Relaxed structures: In0.8125Al0.1875As/InAs0.4375P0.5625 on In0.4375Ga0.5625As(001)

Each layer is strained to the substrate's lattice, and an alloy is one quasirandom cell.

Bulk In0.8125Al0.1875As, strained in its (001) plane (In0.8125Al0.1875As), relaxed in r2SCAN+rVV10:
{"group": "C2", "cell": {"a": 11.682, "b": 11.682, "c": 12.352, "beta": 90.0}, "sites": [["Al", "2a", 0, 0.7455, 0], ["Al", "4c", 0.0002, 0.5022, 0.7524], ["As", "4c", 0.1126, 0.6248, 0.8753], ["As", "4c", 0.1186, 0.6189, 0.3673], ["As", "4c", 0.119, 0.3812, 0.1324], ["As", "4c", 0.1195, 0.3822, 0.6345], ["As", "4c", 0.1199, 0.8679, 0.1152], ["As", "4c", 0.1252, 0.1256, 0.8771], ["As", "4c", 0.1255, 0.8743, 0.6231], ["As", "4c", 0.1261, 0.125, 0.375], ["In", "2a", 0, 0.255, 0], ["In", "2b", 0, 0.2549, 0.5], ["In", "2b", 0, 0.7453, 0.5], ["In", "4c", 0.0008, 0.9974, 0.2475], ["In", "4c", 0.2454, 0.5002, 0.5001], ["In", "4c", 0.2457, 0.4999, 0.9997], ["In", "4c", 0.2477, 0.7494, 0.7526], ["In", "4c", 0.248, 0.7505, 0.248]]}

Bulk InAs0.4375P0.5625, strained in its (001) plane (7 As, 16 In and 9 P atoms), relaxed in r2SCAN+rVV10:
32
Lattice="8.2604 0 0 0 8.2604 0 0 0 12.2337" pbc="T T T"
In 4.138 4.177 0.804
In 4.178 8.213 0.764
In 8.212 8.259 0.812
In 8.254 4.133 0.852
P 2.082 4.147 2.318
P 6.18 4.146 2.319
As 2.081 8.246 2.318
P 6.179 8.245 2.321
In 2.114 2.107 3.834
In 6.15 2.067 3.778
In 6.193 6.193 3.825
In 2.067 6.156 3.881
P 4.153 2.071 5.342
As 8.241 2.07 5.34
P 4.151 6.189 5.34
P 8.239 6.189 5.337
In 4.178 4.132 6.831
In 4.172 8.259 6.822
In 8.211 4.177 6.879
In 8.217 8.212 6.87
As 2.08 4.147 8.384
P 6.178 4.146 8.388
As 2.08 8.243 8.384
P 6.178 8.244 8.387
In 2.066 2.065 9.942
In 6.192 2.07 9.853
In 6.148 6.189 9.901
In 2.113 6.195 9.99
As 4.157 2.075 11.483
As 8.232 2.076 11.482
P 4.158 6.185 11.482
As 8.235 6.185 11.479

A superlattice of the two layers (5 Al, 33 As, 43 In and 15 P atoms), relaxed in r2SCAN:
96
Lattice="8.2604 0 0 0 8.2604 0 0 0 36.8725" pbc="T T T"
Al 4.16 4.153 0.737
In 4.152 8.243 0.737
In 8.222 4.181 0.79
In 8.23 8.203 0.811
As 2.176 4.141 2.177
As 6.074 4.239 2.298
As 2.09 8.255 2.313
As 6.158 8.152 2.414
In 2.109 2.112 3.819
In 6.156 2.1 3.826
In 2.113 6.153 3.84
Al 6.147 6.158 3.846
As 0.006 2.072 5.347
As 8.163 6.178 5.257
As 4.229 6.09 5.395
As 4.129 2.167 5.471
Al 4.145 4.145 6.906
In 8.247 4.149 6.904
In 4.143 8.242 6.904
In 8.246 8.233 6.897
As 2.169 4.144 8.365
As 6.092 4.131 8.386
As 6.187 0 8.505
As 2.072 8.254 8.483
In 2.109 2.107 10.031
In 6.158 2.106 10.034
In 2.108 6.16 10.029
In 6.154 6.156 10.031
As 8.255 2.084 11.571
As 0 6.176 11.55
As 4.144 2.169 11.705
As 4.131 6.093 11.684
In 8.233 8.247 13.131
Al 4.146 4.146 13.171
In 8.243 4.143 13.166
In 4.152 8.248 13.17
As 2.164 4.13 14.61
As 2.05 0.007 14.695
As 6.096 4.23 14.685
As 6.205 8.166 14.79
In 2.083 2.092 16.243
In 6.18 2.1 16.227
In 2.071 6.175 16.235
Al 6.185 6.165 16.217
As 4.237 6.178 17.707
As 8.151 6.156 17.697
As 4.136 2.081 17.835
As 8.257 2.097 17.8
In 4.186 8.22 19.332
In 8.204 8.232 19.306
In 4.144 4.17 19.388
In 8.247 4.155 19.393
As 2.061 8.227 20.849
P 6.192 4.146 20.891
P 2.069 4.165 20.873
P 6.2 8.243 20.872
In 6.166 2.06 22.342
In 2.102 2.1 22.369
In 2.062 6.163 22.45
In 6.198 6.198 22.392
P 4.147 2.068 23.888
As 8.25 2.068 23.911
P 4.151 6.192 23.905
P 8.239 6.19 23.912
In 4.169 0.003 25.388
In 4.174 4.127 25.395
In 8.221 8.213 25.447
In 8.215 4.175 25.453
As 2.081 4.146 26.966
P 6.177 4.145 26.961
As 2.083 8.243 26.962
P 6.177 8.245 26.958
In 6.194 2.068 28.431
In 2.061 2.061 28.526
In 6.154 6.192 28.482
In 2.112 6.198 28.577
As 4.157 2.073 30.062
As 8.228 2.064 30.074
P 4.161 6.187 30.064
As 8.236 6.198 30.078
In 4.138 4.174 31.616
In 4.176 8.216 31.584
In 8.211 0.003 31.675
In 8.255 4.129 31.67
P 2.085 4.138 33.131
P 6.178 4.144 33.133
P 6.154 8.247 33.174
As 2.102 8.258 33.17
In 6.123 2.084 34.618
In 2.141 2.127 34.692
In 2.086 6.139 34.701
In 6.174 6.176 34.661
P 8.247 6.195 36.131
As 8.232 2.059 36.151
P 4.144 6.086 36.213
P 4.166 2.176 36.254
